Relaxed structures from a DFT study of Ge on Al's site next to Si on Al's site in AlN (P63mc)

They can include metastable forms and reference structures, such as a clean host or a free molecule. Learned potentials proposed many of the starting structures, and made any amorphous part.

A periodic cell (Al78GeN80Si, charge +2), relaxed in HSE06:
160
Lattice="-12.419 0 0 6.2095 -5.3776 9.9362 -1.5524 13.4439 0" pbc="T T T"
Al -9.318 1.793 0.004
Al -6.211 1.766 0.022
Al -3.104 1.792 0.003
Al -10.873 4.484 0.004
Al -7.787 4.493 0.013
Al -4.634 4.493 0.014
Al -1.548 4.483 0.002
Al -12.419 7.171 0.001
Al -9.318 7.171 0.003
Al -6.212 7.173 0.006
Al -3.104 7.173 0.003
Al -10.866 9.858 0.001
Al -7.763 9.857 0.003
Al -4.66 9.859 0.001
Al -12.42 12.548 0
Al -9.313 12.545 0
Al -6.213 12.545 -0.001
Al -3.107 12.549 -0.001
N -10.871 -0.9 1.911
N -7.761 -0.89 1.895
N -4.659 -0.89 1.895
N -1.549 -0.9 1.911
N -9.314 1.792 1.897
N -6.21 1.801 1.896
N -3.107 1.791 1.896
N -0.001 1.793 1.897
N -10.866 4.483 1.899
N -7.755 4.476 1.892
N -4.664 4.479 1.894
N -1.556 4.48 1.897
N -9.312 7.167 1.898
N -6.21 7.168 1.899
N -3.107 7.175 1.91
N -0.002 7.177 1.91
N -10.873 9.856 1.911
N -7.762 9.859 1.902
N -4.652 9.856 1.911
N -1.554 9.857 1.882
Al -1.554 11.637 2.442
Al -10.869 0.9 2.477
Al -7.764 0.899 2.49
Al -4.657 0.898 2.49
Al -1.552 0.9 2.477
Al -9.316 3.585 2.487
Al -6.211 3.588 2.504
Al -3.105 3.583 2.486
Al -0.001 3.587 2.483
Al -10.865 6.275 2.482
Al -7.762 6.274 2.488
Al -4.661 6.276 2.486
Al -1.553 6.269 2.48
Al -9.313 8.959 2.481
Al -6.212 8.96 2.482
Al -3.096 8.968 2.456
Al -0.011 8.968 2.455
Al -10.86 11.653 2.475
Al -7.763 11.653 2.482
Al -4.666 11.654 2.475
N -0.001 -1.9 4.406
N -9.314 -1.791 4.381
N -6.211 -1.793 4.381
N -3.107 -1.792 4.38
N -7.763 0.9 4.383
N -4.659 0.898 4.382
N -1.544 0.879 4.383
N 1.542 0.879 4.382
N -9.319 3.588 4.383
N -6.208 3.592 4.39
N -3.105 3.583 4.381
N -0.001 3.584 4.381
N -7.763 6.275 4.384
N -4.646 6.291 4.383
N -1.554 6.274 4.38
N 1.54 6.294 4.383
N -9.332 8.963 4.382
N -6.194 8.962 4.383
N -3.008 9.021 4.415
N -0.099 9.022 4.415
Al -1.57 -0.903 4.933
Al 1.568 -0.902 4.933
Si -1.553 9.862 4.942
Al -7.755 -0.889 4.965
Al -4.666 -0.891 4.964
Al -9.316 1.794 4.965
Al -6.21 1.798 4.974
Al -3.107 1.791 4.965
Al -0.001 1.797 4.965
Al -7.765 4.483 4.976
Al -4.653 4.485 4.973
Al -1.553 4.475 4.968
Al 1.548 4.488 4.967
Al -9.315 7.169 4.971
Al -6.211 7.168 4.973
Al -3.091 7.157 4.973
Al -0.016 7.157 4.971
Al -7.763 9.858 4.964
Al -4.665 9.874 4.97
Al 1.558 9.874 4.969
N -0.001 -3.56 6.759
N -6.21 -3.584 6.862
N -3.101 -3.584 6.86
N 3.099 -3.583 6.86
N -7.769 -0.894 6.863
N -4.651 -0.895 6.862
N -1.533 -0.912 6.856
N 1.531 -0.911 6.857
N -6.21 1.792 6.87
N -3.102 1.784 6.863
N -0.001 1.79 6.865
N 3.099 1.784 6.863
N -7.764 4.48 6.873
N -4.654 4.483 6.868
N -1.554 4.48 6.865
N 1.549 4.483 6.865
N -9.317 7.171 6.868
N -6.208 7.17 6.869
N -3.099 7.176 6.861
N -0.008 7.176 6.861
Ge -0.001 -1.778 7.445
Al -6.21 -1.791 7.45
Al -3.133 -1.804 7.462
Al 3.131 -1.804 7.462
Al -7.76 0.901 7.457
Al -4.661 0.899 7.457
Al -1.553 0.926 7.46
Al 1.551 0.926 7.461
Al -6.208 3.586 7.454
Al -3.106 3.585 7.455
Al -0.001 3.591 7.454
Al 3.101 3.586 7.45
Al -7.763 6.274 7.454
Al -4.661 6.27 7.456
Al -1.554 6.265 7.458
Al 1.555 6.27 7.454
Al -3.14 8.942 7.453
Al 0.034 8.942 7.452
Al -6.219 8.958 7.453
Al 3.112 8.958 7.453
N -1.543 -4.472 9.331
N 1.541 -4.472 9.33
N -6.21 -1.792 9.346
N -3.103 -1.793 9.345
N -0.001 -1.805 9.309
N 3.1 -1.793 9.345
N -1.55 0.89 9.345
N 1.549 0.89 9.348
N -1.553 6.275 9.35
N -4.655 -4.48 9.35
N 4.652 -4.479 9.35
N -4.658 0.896 9.353
N 4.654 0.897 9.356
N -6.207 3.585 9.353
N -3.105 3.584 9.353
N -0.001 3.584 9.353
N 3.099 3.583 9.351
N -7.763 6.278 9.355
N -4.656 6.277 9.355
N 1.549 6.277 9.354
Al -6.211 -3.583 9.935
Al 4.656 4.48 9.914

A periodic cell (Al78GeN80Si), relaxed in HSE06:
160
Lattice="-12.419 0 0 6.2095 -5.3776 9.9362 -1.5524 13.4439 0" pbc="T T T"
Al -12.386 1.754 0.004
Al -9.349 1.754 0.003
Al -10.87 4.476 0.009
Al -12.417 7.179 0.003
Al -9.32 7.171 0.004
Al -7.768 9.862 0
Al -4.654 9.864 0.003
Al -6.209 12.545 0.005
Ge -12.408 12.459 0.061
N -7.789 -0.902 1.896
N -4.658 -0.896 1.901
N -1.528 -0.902 1.898
N -6.236 1.781 1.896
N -3.078 1.784 1.899
N -10.87 4.484 1.907
N -7.775 4.459 1.889
N -4.655 4.471 1.888
N -1.54 4.463 1.892
N -9.323 7.179 1.898
N -6.21 7.167 1.893
N -3.098 7.174 1.891
N 0.001 7.187 1.899
N -10.881 9.902 1.898
N -7.768 9.865 1.896
N -4.654 9.865 1.898
N -1.539 9.902 1.901
N -9.431 1.728 1.96
N 0.112 1.731 1.963
Al -7.778 0.872 2.506
Al -4.657 0.896 2.479
Al -1.538 0.872 2.509
Al -9.33 3.593 2.496
Al -6.212 3.578 2.471
Al -3.099 3.58 2.478
Al 0.01 3.595 2.504
Al -10.872 6.285 2.486
Al -7.769 6.271 2.465
Al -4.652 6.271 2.467
Al -1.547 6.273 2.473
Al -9.327 8.98 2.481
Al -6.211 8.968 2.473
Al -3.093 8.975 2.477
Al -0.001 8.984 2.495
Al -7.769 11.656 2.487
Al -4.653 11.655 2.488
Al -10.871 11.673 2.587
Al -1.557 11.669 2.595
Si -10.869 0.942 2.683
N 1.546 -0.755 2.775
N -6.2 -1.782 4.382
N -3.116 -1.782 4.383
N -7.773 0.899 4.399
N -4.657 0.899 4.38
N -1.544 0.899 4.402
N 1.551 1.1 4.445
N -9.304 3.615 4.379
N -6.209 3.577 4.36
N -3.1 3.582 4.372
N -0.018 3.618 4.391
N -7.762 6.276 4.359
N -4.653 6.266 4.361
N -1.552 6.279 4.368
N 1.546 6.277 4.378
N -9.313 8.956 4.371
N -6.21 8.973 4.367
N -3.109 8.956 4.368
N -0.001 8.968 4.395
N -9.231 -1.842 4.488
N -0.089 -1.843 4.494
Al 1.55 -0.88 4.792
Al -7.748 4.49 4.946
Al -4.658 4.47 4.939
Al -9.317 7.173 4.946
Al -6.207 7.175 4.922
Al -3.103 7.174 4.941
Al -7.738 -0.9 5.017
Al -4.658 -0.896 4.976
Al -1.58 -0.9 5.02
Al -6.207 1.793 4.969
Al -3.108 1.795 4.973
Al -9.276 1.854 5.027
Al -0.04 1.854 5.029
Al -1.567 4.502 4.972
Al 1.552 4.493 4.976
Al -0.003 7.173 4.97
Al -1.568 9.835 5.011
Al 1.565 9.837 5.011
Al -7.769 9.864 4.954
Al -4.652 9.864 4.953
N -3.099 -3.586 6.85
N 1.552 -0.875 6.803
N -7.756 4.466 6.831
N -4.658 4.461 6.824
N -9.324 7.178 6.835
N -6.208 7.163 6.805
N -3.092 7.18 6.83
N -6.216 -3.587 6.85
N -0.001 -3.605 6.903
N 3.105 -3.604 6.903
N -7.741 -0.89 6.906
N -4.658 -0.903 6.881
N -1.575 -0.889 6.909
N -6.206 1.79 6.867
N -3.109 1.793 6.871
N -0.015 1.807 6.904
N 3.118 1.805 6.901
N -1.559 4.486 6.87
N 1.555 4.482 6.873
N -0.001 7.164 6.869
Al 0.014 -1.784 7.415
Al 3.09 -1.783 7.415
Al 1.552 0.889 7.44
Al -6.207 3.587 7.44
Al -7.767 6.268 7.369
Al -4.647 6.264 7.359
Al -6.209 8.948 7.393
Al -6.204 -1.808 7.471
Al -3.113 -1.808 7.472
Al -7.751 0.899 7.474
Al -4.658 0.892 7.457
Al -1.564 0.9 7.477
Al -3.113 3.588 7.452
Al -0.003 3.601 7.47
Al 3.113 3.6 7.467
Al -1.559 6.28 7.452
Al 1.557 6.279 7.451
Al -3.114 8.956 7.458
Al 0 8.952 7.473
Al 3.113 8.956 7.459
N -7.818 6.239 9.222
N -4.591 6.232 9.209
N -4.659 -4.494 9.271
N 0.002 -1.796 9.336
N 3.103 -1.795 9.335
N 1.553 0.893 9.346
N -6.208 3.591 9.342
N -1.574 -4.487 9.368
N 1.552 -4.485 9.369
N 4.676 -4.487 9.37
N -6.202 -1.824 9.379
N -3.116 -1.823 9.38
N -4.66 0.889 9.356
N -1.56 0.892 9.369
N 4.665 0.893 9.366
N -3.108 3.581 9.352
N -0.001 3.592 9.362
N 3.109 3.588 9.362
N -1.551 6.278 9.352
N 1.552 6.279 9.352
Al -0.009 -3.588 9.926
Al 3.113 -3.586 9.928
Al -1.552 -0.911 9.924
Al 1.553 -0.902 9.922
Al 4.656 -0.909 9.926
Al 0.001 1.791 9.931
Al 3.106 1.791 9.93
Al -4.658 4.493 9.928
Al 4.662 4.495 9.933
Al -3.116 7.156 9.926
Al 3.116 7.157 9.929

A periodic cell (Al78GeN80Si, charge -2), relaxed in HSE06:
160
Lattice="-12.419 0 0 6.2095 -5.3776 9.9362 -1.5524 13.4439 0" pbc="T T T"
Al -10.883 4.446 0.012
Al -9.313 7.145 0.013
Al -12.407 7.175 0.002
Al -7.763 9.872 0
Al -4.633 9.895 0.004
Al -6.169 12.555 0.018
Al -12.393 1.66 0.079
Al -2.967 12.595 0.072
Ge -12.713 12.737 0.3
N -7.783 -0.908 1.89
N -4.675 -0.89 1.912
N -9.354 1.776 1.909
N -6.233 1.778 1.891
N -3.113 1.795 1.904
N -10.876 4.491 1.914
N -7.767 4.473 1.891
N -4.663 4.472 1.873
N -1.565 4.503 1.898
N -9.314 7.163 1.907
N -6.21 7.17 1.877
N -3.102 7.179 1.879
N 0.003 7.193 1.9
N -10.866 9.878 1.884
N -7.763 9.861 1.901
N -4.663 9.866 1.906
N -1.55 9.899 1.9
N -1.605 -0.896 1.984
N -0.032 1.848 1.993
Al -4.654 6.271 2.43
Al -7.797 0.877 2.487
Al -4.667 0.897 2.484
Al -1.559 0.9 2.528
Al -9.329 3.575 2.478
Al -6.216 3.57 2.453
Al -3.103 3.585 2.468
Al -0.019 3.619 2.517
Al -10.87 6.281 2.488
Al -7.758 6.268 2.466
Al -1.55 6.29 2.467
Al -9.324 8.97 2.468
Al -6.211 8.962 2.469
Al -3.097 8.98 2.458
Al 0.001 8.998 2.487
Al -10.895 11.667 2.534
Al -7.78 11.659 2.48
Al -4.69 11.659 2.509
Al -10.922 0.93 2.623
Al -1.609 11.675 2.624
N 1.522 -0.882 2.797
N -6.206 3.571 4.348
N -4.648 6.26 4.318
N -6.198 -1.791 4.377
N -3.144 -1.788 4.402
N -7.769 0.892 4.396
N -4.662 0.898 4.39
N -1.567 0.908 4.434
N -9.31 3.604 4.376
N -3.103 3.59 4.371
N -0.018 3.634 4.421
N -7.739 6.271 4.368
N -1.548 6.285 4.369
N 1.554 6.278 4.382
N -9.307 8.942 4.357
N -6.204 8.949 4.372
N -3.109 8.946 4.351
N 0.001 8.963 4.389
N -9.207 -1.858 4.481
N -0.128 -1.859 4.533
N 1.542 1.037 4.534
Al 1.55 -0.898 4.76
Al -7.753 4.473 4.934
Al -4.662 4.477 4.896
Al -9.302 7.168 4.946
Al -6.177 7.155 4.924
Al -3.11 7.168 4.897
Al -7.769 9.856 4.942
Al -4.646 9.864 4.939
Al -7.738 -0.91 5.01
Al -4.673 -0.899 4.988
Al -1.602 -0.894 5.024
Al -9.301 1.824 5.017
Al -6.215 1.787 4.963
Al -3.118 1.803 4.985
Al -0.026 1.84 5.025
Al -1.566 4.505 4.983
Al 1.557 4.492 4.985
Al 0.006 7.172 4.977
Al -1.57 9.825 5.008
Al 1.574 9.836 4.997
N -6.201 -3.614 6.821
N -3.072 -3.579 6.813
N 1.552 -0.903 6.818
N -7.747 4.455 6.809
N -4.666 4.543 6.789
N -6.069 7.092 6.844
N -3.16 7.141 6.791
N -9.28 7.171 6.824
N -0.003 -3.635 6.898
N 3.109 -3.616 6.885
N -7.729 -0.899 6.905
N -4.665 -0.906 6.889
N -1.582 -0.879 6.914
N -6.194 1.803 6.864
N -3.127 1.822 6.883
N -0.025 1.821 6.918
N 3.133 1.805 6.908
N -1.567 4.497 6.882
N 1.568 4.494 6.886
N -0.001 7.155 6.877
Al 0.007 -1.795 7.401
Al 3.096 -1.794 7.41
Al 1.552 0.881 7.403
Al -6.211 3.597 7.438
Al -7.732 6.243 7.401
Si -4.578 6.228 7.39
Al -6.17 8.962 7.394
Al -6.2 -1.84 7.501
Al -3.113 -1.808 7.477
Al -7.743 0.893 7.472
Al -4.66 0.888 7.469
Al -1.57 0.913 7.476
Al -3.114 3.618 7.492
Al 0.003 3.611 7.474
Al 3.123 3.597 7.474
Al -1.568 6.275 7.491
Al 1.592 6.293 7.49
Al 0.009 8.946 7.477
Al -3.124 8.95 7.452
Al 3.121 8.952 7.461
N -4.254 6.037 8.997
N -4.622 -4.312 9.19
N -7.863 6.165 9.202
N -1.557 -4.499 9.339
N 4.632 -4.463 9.334
N -0.001 -1.806 9.329
N 3.102 -1.789 9.334
N 1.553 0.891 9.331
N -6.191 3.581 9.329
N 1.554 -4.477 9.367
N -6.218 -1.834 9.391
N -3.095 -1.791 9.372
N -4.659 0.875 9.363
N -1.547 0.891 9.367
N 4.673 0.893 9.364
N -3.086 3.532 9.377
N 0.015 3.607 9.365
N 3.113 3.576 9.366
N -1.496 6.295 9.374
N 1.598 6.31 9.382
Al -3.112 -3.607 9.935
Al -0.009 -3.6 9.921
Al 3.111 -3.58 9.928
Al -1.545 -0.906 9.922
Al 1.55 -0.905 9.9
Al 4.665 -0.916 9.929
Al 0.008 1.802 9.911
Al 3.107 1.786 9.913
Al -4.65 4.514 9.916
Al 4.68 4.495 9.929
Al -3.134 7.146 9.92

A periodic cell (Al78GeN80Si, charge +2), relaxed in DD-r2SCAN (23.6% exact exchange):
160
Lattice="-12.3744 0 0 6.1872 -5.3583 9.9012 -1.5468 13.3956 0" pbc="T T T"
Al -9.284 1.786 0.003
Al -6.188 1.759 0.021
Al -3.092 1.785 0.002
Al -10.834 4.467 0.003
Al -7.759 4.476 0.012
Al -4.617 4.476 0.013
Al -1.542 4.466 0.001
Al -12.374 7.145 0
Al -9.284 7.145 0.002
Al -6.189 7.147 0.005
Al -3.092 7.146 0.002
Al -10.827 9.822 0
Al -7.735 9.821 0.002
Al -4.643 9.823 0
Al -9.279 12.499 -0.001
N -10.832 -0.898 1.903
N -7.733 -0.887 1.888
N -4.642 -0.888 1.887
N -1.544 -0.897 1.903
N -9.28 1.785 1.89
N -6.187 1.794 1.888
N -3.096 1.784 1.889
N -0.001 1.786 1.89
N -10.827 4.466 1.892
N -7.727 4.459 1.885
N -4.647 4.462 1.886
N -1.55 4.464 1.889
N -9.278 7.141 1.891
N -6.188 7.142 1.891
N -3.095 7.149 1.902
N -0.002 7.151 1.902
N -10.833 9.82 1.903
N -7.734 9.823 1.895
N -4.635 9.821 1.903
N -1.548 9.821 1.874
Al -3.084 8.935 2.446
Al -0.011 8.935 2.445
Al -1.548 11.595 2.432
Al -10.83 0.896 2.467
Al -7.736 0.895 2.48
Al -4.64 0.894 2.48
Al -1.546 0.896 2.467
Al -9.283 3.572 2.478
Al -6.188 3.574 2.494
Al -3.093 3.57 2.476
Al 0 3.573 2.473
Al -1.547 6.246 2.471
Al -10.826 6.252 2.473
Al -7.734 6.251 2.478
Al -4.644 6.253 2.476
Al -9.28 8.926 2.472
Al -6.189 8.927 2.472
Al -10.821 11.611 2.466
Al -7.735 11.61 2.472
Al -4.648 11.611 2.466
N -0.001 -1.894 4.39
N -9.281 -1.785 4.365
N -6.188 -1.788 4.364
N -3.095 -1.786 4.364
N -7.734 0.896 4.367
N -4.642 0.894 4.366
N -1.538 0.875 4.367
N 1.537 0.875 4.366
N -9.285 3.574 4.367
N -6.186 3.578 4.373
N -3.093 3.569 4.365
N -0.001 3.571 4.365
N -7.735 6.252 4.368
N -4.629 6.268 4.367
N -1.548 6.251 4.364
N 1.534 6.271 4.367
N -9.298 8.93 4.366
N -6.171 8.929 4.367
N -2.996 8.988 4.399
N -0.099 8.989 4.399
Al -7.727 -0.887 4.946
Al -4.649 -0.888 4.946
Al -1.564 -0.9 4.915
Al 1.562 -0.899 4.915
Al -9.282 1.787 4.947
Al -3.096 1.784 4.947
Al 0 1.79 4.947
Al -1.547 4.459 4.95
Al 1.543 4.471 4.948
Al -7.735 9.822 4.946
Si -1.548 9.827 4.925
Al -6.187 1.79 4.956
Al -7.737 4.466 4.958
Al -4.636 4.469 4.955
Al -9.282 7.143 4.953
Al -6.188 7.141 4.954
Al -3.08 7.131 4.954
Al -0.015 7.131 4.953
Al -4.648 9.838 4.952
Al 1.553 9.838 4.951
N -0.001 -3.545 6.735
N -6.188 -3.571 6.837
N -3.089 -3.571 6.835
N 3.088 -3.571 6.834
N -7.741 -0.891 6.838
N -4.634 -0.892 6.837
N -1.525 -0.911 6.832
N 1.524 -0.91 6.832
N -6.187 1.785 6.844
N -3.09 1.777 6.838
N 0 1.782 6.84
N 3.088 1.777 6.838
N -7.736 4.463 6.848
N -4.637 4.466 6.843
N -1.548 4.464 6.84
N 1.544 4.467 6.84
N -9.283 7.145 6.843
N -6.185 7.144 6.844
N -3.088 7.151 6.836
N -0.007 7.15 6.836
Al -6.188 -1.785 7.423
Al -3.121 -1.798 7.435
Ge -0.001 -1.772 7.419
Al 3.119 -1.798 7.435
Al -7.732 0.897 7.43
Al -4.644 0.895 7.43
Al -1.547 0.922 7.433
Al 1.546 0.922 7.434
Al -6.186 3.572 7.427
Al -3.094 3.571 7.428
Al -0.001 3.578 7.427
Al 3.091 3.573 7.423
Al -4.644 6.247 7.429
Al -1.548 6.242 7.431
Al 1.55 6.247 7.427
Al -7.735 6.25 7.427
Al -6.196 8.925 7.426
Al -3.129 8.909 7.426
Al 0.034 8.909 7.425
Al 3.101 8.926 7.426
N -4.638 -4.464 9.317
N -1.537 -4.456 9.297
N 1.536 -4.457 9.297
N 4.636 -4.464 9.316
N -6.188 -1.786 9.312
N -3.091 -1.787 9.311
N -0.001 -1.799 9.273
N 3.089 -1.787 9.311
N -4.641 0.892 9.319
N -1.544 0.886 9.311
N 1.544 0.886 9.314
N 4.638 0.893 9.322
N -6.185 3.572 9.319
N -3.093 3.57 9.319
N -0.001 3.57 9.319
N 3.088 3.569 9.317
N -7.735 6.255 9.321
N -4.638 6.254 9.321
N -1.547 6.252 9.316
N 1.544 6.254 9.32
Al -6.188 -3.571 9.9
Al 4.639 4.463 9.878
Al -6.187 7.144 9.9
Al -0.003 7.141 9.9
Al 3.092 7.145 9.9

A periodic cell (Al78GeN80Si), relaxed in DD-r2SCAN (23.6% exact exchange):
160
Lattice="-12.3744 0 0 6.1872 -5.3583 9.9012 -1.5468 13.3956 0" pbc="T T T"
Al -12.342 1.747 0.005
Al -9.316 1.746 0.004
Al -10.831 4.46 0.011
Al -9.287 7.146 0.005
Al -12.372 7.153 0.005
Al -7.74 9.827 0.002
Al -4.638 9.829 0.005
Al -6.187 12.5 0.007
Ge -12.364 12.415 0.054
N -7.763 -0.899 1.89
N -4.641 -0.893 1.895
N -1.522 -0.899 1.893
N -6.214 1.775 1.891
N -3.068 1.777 1.894
N -7.747 4.443 1.884
N -1.535 4.447 1.886
N -10.832 4.468 1.901
N -4.638 4.455 1.882
N -6.188 7.142 1.887
N -3.087 7.148 1.885
N -9.29 7.153 1.892
N 0 7.161 1.894
N -7.74 9.83 1.891
N -4.637 9.829 1.893
N -10.843 9.867 1.893
N -1.533 9.867 1.896
N -9.398 1.721 1.955
N 0.112 1.724 1.958
Al -7.751 0.869 2.498
Al -4.641 0.892 2.472
Al -1.533 0.869 2.501
Al -9.297 3.58 2.489
Al -6.19 3.565 2.463
Al -3.088 3.567 2.471
Al 0.009 3.582 2.497
Al -7.741 6.249 2.457
Al -4.636 6.249 2.459
Al -10.834 6.263 2.479
Al -1.542 6.251 2.466
Al -9.294 8.948 2.473
Al -6.189 8.936 2.465
Al -3.082 8.944 2.47
Al -0.001 8.953 2.488
Al -7.742 11.614 2.479
Al -4.636 11.614 2.481
Al -10.836 11.632 2.58
Al -1.55 11.629 2.589
Si -10.831 0.938 2.678
N 1.539 -0.75 2.773
N -6.187 3.564 4.346
N -4.637 6.243 4.346
N -7.735 6.253 4.344
N -6.179 -1.776 4.368
N -3.105 -1.775 4.369
N -7.745 0.895 4.385
N -4.64 0.896 4.366
N -1.538 0.895 4.388
N 1.545 1.099 4.433
N -9.271 3.602 4.365
N -3.089 3.569 4.358
N -0.018 3.605 4.377
N -1.546 6.257 4.354
N 1.541 6.255 4.364
N -9.28 8.924 4.358
N -6.188 8.941 4.352
N -3.098 8.924 4.354
N -0.002 8.935 4.381
N -9.197 -1.836 4.474
N -0.09 -1.837 4.48
Al 1.544 -0.877 4.775
Al -7.72 4.474 4.93
Al -4.642 4.454 4.923
Al -9.283 7.147 4.93
Al -6.185 7.149 4.905
Al -3.092 7.148 4.925
Al -7.741 9.828 4.937
Al -4.635 9.829 4.937
Al -7.711 -0.897 5.001
Al -4.642 -0.893 4.96
Al -1.574 -0.896 5.004
Al -9.244 1.848 5.011
Al -6.185 1.786 4.953
Al -3.097 1.788 4.957
Al -0.04 1.848 5.014
Al -1.561 4.485 4.956
Al 1.546 4.477 4.96
Al -0.003 7.148 4.954
Al -1.562 9.8 4.995
Al 1.559 9.802 4.994
N -6.193 -3.574 6.827
N -3.088 -3.573 6.827
N 1.546 -0.872 6.782
N -6.184 1.784 6.844
N -3.098 1.786 6.848
N -4.642 4.445 6.801
N -7.729 4.451 6.808
N -1.553 4.47 6.847
N 1.549 4.467 6.85
N -6.186 7.137 6.78
N -0.001 7.138 6.847
N -9.29 7.152 6.812
N -3.082 7.153 6.807
N -0.002 -3.592 6.88
N 3.094 -3.592 6.88
N -7.714 -0.887 6.883
N -4.642 -0.899 6.858
N -1.57 -0.886 6.886
N -0.016 1.801 6.881
N 3.107 1.799 6.879
Al -7.739 6.246 7.343
Al -4.631 6.242 7.333
Al -6.182 -1.802 7.446
Al -3.102 -1.801 7.447
Al 0.013 -1.777 7.39
Al 3.079 -1.777 7.391
Al -7.724 0.895 7.449
Al -4.642 0.889 7.433
Al 1.546 0.887 7.415
Al -6.185 3.575 7.415
Al -3.102 3.576 7.426
Al -0.004 3.588 7.446
Al 3.102 3.587 7.442
Al -1.554 6.257 7.427
Al 1.551 6.257 7.426
Al -6.187 8.916 7.367
Al -3.103 8.924 7.433
Al -0.001 8.92 7.448
Al 3.101 8.924 7.434
Al -1.559 0.896 7.452
N -4.642 -4.481 9.238
N -7.786 6.218 9.19
N -4.579 6.212 9.177
N -1.569 -4.472 9.336
N 1.547 -4.469 9.338
N 4.66 -4.471 9.338
N -6.18 -1.818 9.347
N -3.105 -1.818 9.348
N 0.002 -1.79 9.304
N 3.092 -1.789 9.304
N -4.644 0.886 9.325
N -1.555 0.889 9.337
N 1.547 0.89 9.314
N 4.649 0.89 9.335
N -6.186 3.578 9.311
N -3.098 3.569 9.32
N -0.001 3.579 9.331
N 3.098 3.576 9.33
N -1.547 6.256 9.32
N 1.547 6.256 9.32
Al -0.009 -3.575 9.892
Al 3.101 -3.574 9.895
Al -1.548 -0.908 9.89
Al 1.547 -0.899 9.888
Al 4.64 -0.906 9.892
Al 0.001 1.785 9.897
Al 3.095 1.785 9.897
Al -4.642 4.478 9.894
Al 4.646 4.48 9.899
Al -3.106 7.13 9.893
Al 3.106 7.131 9.895

A periodic cell (Al78GeN80Si, charge -2), relaxed in DD-r2SCAN (23.6% exact exchange):
160
Lattice="-12.3744 0 0 6.1872 -5.3583 9.9012 -1.5468 13.3956 0" pbc="T T T"
Al -10.845 4.429 0.01
Al -12.364 7.149 0
Al -9.28 7.118 0.011
Al -4.616 9.858 0.002
Al -6.147 12.509 0.016
Al -12.351 1.65 0.078
Al -2.955 12.552 0.072
Ge -12.68 12.697 0.287
N -7.758 -0.906 1.88
N -4.659 -0.888 1.904
N -9.322 1.768 1.9
N -6.212 1.77 1.883
N -3.104 1.788 1.896
N -10.838 4.474 1.905
N -7.74 4.456 1.883
N -4.647 4.455 1.865
N -1.56 4.486 1.89
N -9.282 7.136 1.898
N -6.189 7.144 1.869
N -3.092 7.153 1.871
N 0.002 7.167 1.891
N -10.829 9.843 1.874
N -7.736 9.824 1.891
N -4.647 9.83 1.898
N -1.545 9.863 1.891
N -1.6 -0.893 1.977
N -0.033 1.84 1.986
Al -6.195 3.556 2.443
Al -4.639 6.248 2.42
Al -3.087 8.947 2.448
Al -7.771 0.873 2.476
Al -4.652 0.893 2.473
Al -1.555 0.896 2.519
Al -9.297 3.561 2.468
Al -3.093 3.572 2.458
Al -0.019 3.604 2.506
Al -7.731 6.245 2.455
Al -10.832 6.257 2.477
Al -1.545 6.266 2.457
Al -9.292 8.937 2.457
Al -6.19 8.929 2.458
Al 0 8.966 2.476
Al -10.859 11.625 2.525
Al -7.754 11.616 2.469
Al -4.673 11.616 2.498
Al -10.884 0.924 2.613
Al -1.603 11.633 2.614
N 1.515 -0.88 2.789
N -6.185 3.558 4.331
N -4.632 6.237 4.301
N -9.275 8.909 4.339
N -3.099 8.912 4.335
N -6.177 -1.786 4.359
N -3.134 -1.783 4.384
N -7.742 0.888 4.378
N -4.647 0.894 4.372
N -1.563 0.904 4.417
N -9.277 3.59 4.359
N -3.093 3.576 4.354
N -0.019 3.62 4.403
N -7.712 6.247 4.351
N -1.544 6.261 4.351
N 1.548 6.255 4.364
N -6.183 8.916 4.354
N -0.001 8.93 4.371
N -9.173 -1.852 4.465
N -0.13 -1.855 4.516
N 1.535 1.034 4.517
Al 1.543 -0.896 4.74
Al -6.194 1.78 4.944
Al -7.726 4.456 4.915
Al -4.646 4.46 4.878
Al -9.27 7.141 4.926
Al -6.156 7.128 4.904
Al -3.1 7.141 4.879
Al -7.742 9.82 4.922
Al -4.631 9.828 4.92
Al -7.711 -0.907 4.99
Al -4.658 -0.897 4.968
Al -1.598 -0.892 5.005
Al -9.269 1.816 4.997
Al -3.108 1.796 4.966
Al -0.027 1.833 5.006
Al -1.561 4.488 4.963
Al 1.551 4.475 4.965
Al 0.005 7.146 4.957
Al -1.565 9.789 4.988
Al 1.567 9.8 4.977
N -6.18 -3.601 6.794
N -3.062 -3.568 6.787
N 1.545 -0.9 6.794
N -6.173 1.795 6.838
N -7.72 4.439 6.784
N -4.649 4.525 6.763
N -9.248 7.145 6.798
N -6.048 7.066 6.817
N -3.149 7.113 6.766
N -0.001 7.129 6.849
N -0.005 -3.623 6.871
N 3.096 -3.603 6.858
N -7.703 -0.896 6.878
N -4.649 -0.904 6.862
N -1.578 -0.877 6.888
N -3.117 1.812 6.857
N -0.027 1.813 6.891
N 3.121 1.797 6.881
N -1.562 4.479 6.856
N 1.561 4.477 6.859
Al -3.103 -1.802 7.448
Al 0.006 -1.79 7.373
Al 3.083 -1.788 7.382
Al -7.716 0.888 7.444
Al -4.644 0.884 7.44
Al -1.565 0.907 7.448
Al 1.545 0.877 7.375
Al -6.189 3.583 7.409
Al 0.003 3.597 7.446
Al 3.111 3.583 7.445
Al -7.706 6.22 7.372
Si -4.562 6.204 7.365
Al -6.15 8.928 7.365
Al -3.114 8.917 7.424
Al 0.008 8.914 7.449
Al 3.108 8.919 7.433
Al -6.18 -1.834 7.472
Al -3.103 3.601 7.462
Al -1.561 6.252 7.461
Al 1.585 6.269 7.461
N -4.239 6.014 8.965
N -4.608 -4.298 9.154
N -7.836 6.143 9.165
N -1.554 -4.485 9.304
N 1.547 -4.462 9.332
N 4.611 -4.446 9.298
N -3.086 -1.787 9.336
N -0.002 -1.8 9.295
N 3.089 -1.783 9.299
N -4.643 0.871 9.328
N -1.543 0.887 9.332
N 1.546 0.888 9.297
N 4.655 0.889 9.329
N -3.074 3.518 9.34
N -6.169 3.568 9.294
N 0.015 3.593 9.33
N 3.102 3.563 9.331
N -1.49 6.27 9.337
N 1.592 6.286 9.347
N -6.197 -1.828 9.355
Al -3.104 -3.596 9.897
Al -0.011 -3.588 9.884
Al 3.097 -3.568 9.892
Al -1.541 -0.904 9.885
Al 1.543 -0.903 9.863
Al 4.647 -0.914 9.892
Al 0.007 1.794 9.874
Al 3.096 1.78 9.877
Al -4.631 4.495 9.877
Al -1.548 4.477 9.899
Al 4.663 4.48 9.891
Al -3.121 7.118 9.882
